Relaxed crystal structures

Pd6SiSb2 (P-62m), relaxed in r2SCAN:
{"group": "P-62m", "cell": {"a": 6.953, "c": 3.535}, "sites": [["Pd", "3f", 0.375, 0, 0], ["Pd", "3g", 0.7549, 0, 0.5], ["Si", "1a", 0, 0, 0], ["Sb", "2d", "1/3", "2/3", 0.5]]}

PdPtAs (P-62m), relaxed in r2SCAN:
{"group": "P-62m", "cell": {"a": 6.561, "c": 3.871}, "sites": [["Pd", "3f", 0.3953, 0, 0], ["Pt", "3g", 0.735, 0, 0.5], ["As", "1a", 0, 0, 0], ["As", "2d", "1/3", "2/3", 0.5]]}

Pd6SiTe2 (P-62m), relaxed in r2SCAN:
{"group": "P-62m", "cell": {"a": 6.903, "c": 3.761}, "sites": [["Pd", "3f", 0.3596, 0, 0], ["Pd", "3g", 0.7628, 0, 0.5], ["Si", "1a", 0, 0, 0], ["Te", "2d", "1/3", "2/3", 0.5]]}

PdAgGe (P-62m), relaxed in PBEsol:
{"group": "P-62m", "cell": {"a": 6.619, "c": 3.789}, "sites": [["Ag", "3f", 0.412, 0, 0], ["Pd", "3g", 0.745, 0, 0.5], ["Ge", "1a", 0, 0, 0], ["Ge", "2d", "1/3", "2/3", 0.5]]}

Pd6Bi2As (P-62m), relaxed in r2SCAN:
{"group": "P-62m", "cell": {"a": 7.115, "c": 3.713}, "sites": [["Pd", "3f", 0.3651, 0, 0], ["Pd", "3g", 0.7566, 0, 0.5], ["As", "1a", 0, 0, 0], ["Bi", "2d", "1/3", "2/3", 0.5]]}

Pd6SiAs2 (P-62m), relaxed in r2SCAN:
{"group": "P-62m", "cell": {"a": 6.631, "c": 3.554}, "sites": [["Pd", "3f", 0.3866, 0, 0], ["Pd", "3g", 0.7437, 0, 0.5], ["Si", "1a", 0, 0, 0], ["As", "2d", "1/3", "2/3", 0.5]]}

Pd6As2Te (P-62m), relaxed in PBEsol:
{"group": "P-62m", "cell": {"a": 7.221, "c": 3.176}, "sites": [["Pd", "3f", 0.3714, 0, 0], ["Pd", "3g", 0.6901, 0, 0.5], ["Te", "1a", 0, 0, 0], ["As", "2d", "1/3", "2/3", 0.5]]}
